Relaxed structures: BaCdOS

In BaCdOS, every Cd atom was replaced by Mg, Ca or Zn. Each began in the structure of BaCdOS, and the atoms and the lattice relaxed within its symmetry.

BaCdOS (P63mc), relaxed in PBEsol+U (our DFT code):
{"group": "P6_3mc", "cell": {"a": 4.173, "c": 12.244}, "sites": [["Ba", "2b", "1/3", "2/3", 0.0007], ["Cd", "2a", 0, 0, 0.2346], ["O", "2a", 0, 0, 0.0616], ["S", "2b", "1/3", "2/3", 0.3078]]}

BaCdOS (P63mc), relaxed in r2SCAN+D3(BJ)-ATM (our DFT code):
{"group": "P6_3mc", "cell": {"a": 4.201, "c": 12.358}, "sites": [["Ba", "2b", "1/3", "2/3", 0.0007], ["Cd", "2a", 0, 0, 0.2342], ["O", "2a", 0, 0, 0.0626], ["S", "2b", "1/3", "2/3", 0.3073]]}

BaMgOS (P63mc), relaxed in PBEsol+U (our DFT code):
{"group": "P6_3mc", "cell": {"a": 4.095, "c": 12.14}, "sites": [["Ba", "2b", "1/3", "2/3", 0.0011], ["Mg", "2a", 0, 0, 0.2294], ["O", "2a", 0, 0, 0.0726], ["S", "2b", "1/3", "2/3", 0.3016]]}

BaMgOS (P63mc), relaxed in r2SCAN+D3(BJ)-ATM (our DFT code):
{"group": "P6_3mc", "cell": {"a": 4.105, "c": 12.239}, "sites": [["Ba", "2b", "1/3", "2/3", 0.0011], ["Mg", "2a", 0, 0, 0.2292], ["O", "2a", 0, 0, 0.0744], ["S", "2b", "1/3", "2/3", 0.3001]]}

BaCaOS (P63mc), relaxed in PBEsol+U (our DFT code):
{"group": "P6_3mc", "cell": {"a": 4.241, "c": 12.886}, "sites": [["Ba", "2b", "1/3", "2/3", 0.9942], ["Ca", "2a", 0, 0, 0.2292], ["O", "2a", 0, 0, 0.0642], ["S", "2b", "1/3", "2/3", 0.3172]]}

BaCaOS (P63mc), relaxed in r2SCAN+D3(BJ)-ATM (our DFT code):
{"group": "P6_3mc", "cell": {"a": 4.28, "c": 12.936}, "sites": [["Ba", "2b", "1/3", "2/3", 0.9949], ["Ca", "2a", 0, 0, 0.2294], ["O", "2a", 0, 0, 0.0646], ["S", "2b", "1/3", "2/3", 0.3159]]}

BaZnOS (P63mc), relaxed in PBEsol+U (our DFT code):
{"group": "P6_3mc", "cell": {"a": 4.029, "c": 11.901}, "sites": [["Ba", "2b", "1/3", "2/3", 0.0014], ["O", "2a", 0, 0, 0.0736], ["S", "2b", "1/3", "2/3", 0.297], ["Zn", "2a", 0, 0, 0.2328]]}

BaZnOS (P63mc), relaxed in r2SCAN+D3(BJ)-ATM (our DFT code):
{"group": "P6_3mc", "cell": {"a": 4.041, "c": 12.005}, "sites": [["Ba", "2b", "1/3", "2/3", 0.0009], ["O", "2a", 0, 0, 0.0754], ["S", "2b", "1/3", "2/3", 0.2963], ["Zn", "2a", 0, 0, 0.2322]]}

BaMgOS (P63mc), held on the lattice of BaCdOS, relaxed in r2SCAN (our DFT code):
{"group": "P6_3mc", "cell": {"a": 4.214, "c": 12.429}, "sites": [["Ba", "2b", "1/3", "2/3", 0.0045], ["Mg", "2a", 0, 0, 0.2282], ["O", "2a", 0, 0, 0.0745], ["S", "2b", "1/3", "2/3", 0.2977]]}

BaMgOS (P63mc), held on the lattice of BaCdOS, relaxed in PBEsol (VASP):
{"group": "P6_3mc", "cell": {"a": 4.175, "c": 12.271}, "sites": [["Ba", "2b", "1/3", "2/3", 0.0038], ["Mg", "2a", 0, 0, 0.2288], ["O", "2a", 0, 0, 0.0726], ["S", "2b", "1/3", "2/3", 0.2996]]}

BaMgOS (P63mc), held on the lattice of BaCdOS, relaxed in PBEsol+U (our DFT code):
{"group": "P6_3mc", "cell": {"a": 4.173, "c": 12.243}, "sites": [["Ba", "2b", "1/3", "2/3", 0.0036], ["Mg", "2a", 0, 0, 0.2289], ["O", "2a", 0, 0, 0.0725], ["S", "2b", "1/3", "2/3", 0.2997]]}

BaMgOS (P63mc), held on the lattice of BaCdOS, relaxed in r2SCAN+D3(BJ)-ATM (our DFT code):
{"group": "P6_3mc", "cell": {"a": 4.201, "c": 12.357}, "sites": [["Ba", "2b", "1/3", "2/3", 0.0039], ["Mg", "2a", 0, 0, 0.2285], ["O", "2a", 0, 0, 0.0742], ["S", "2b", "1/3", "2/3", 0.2981]]}
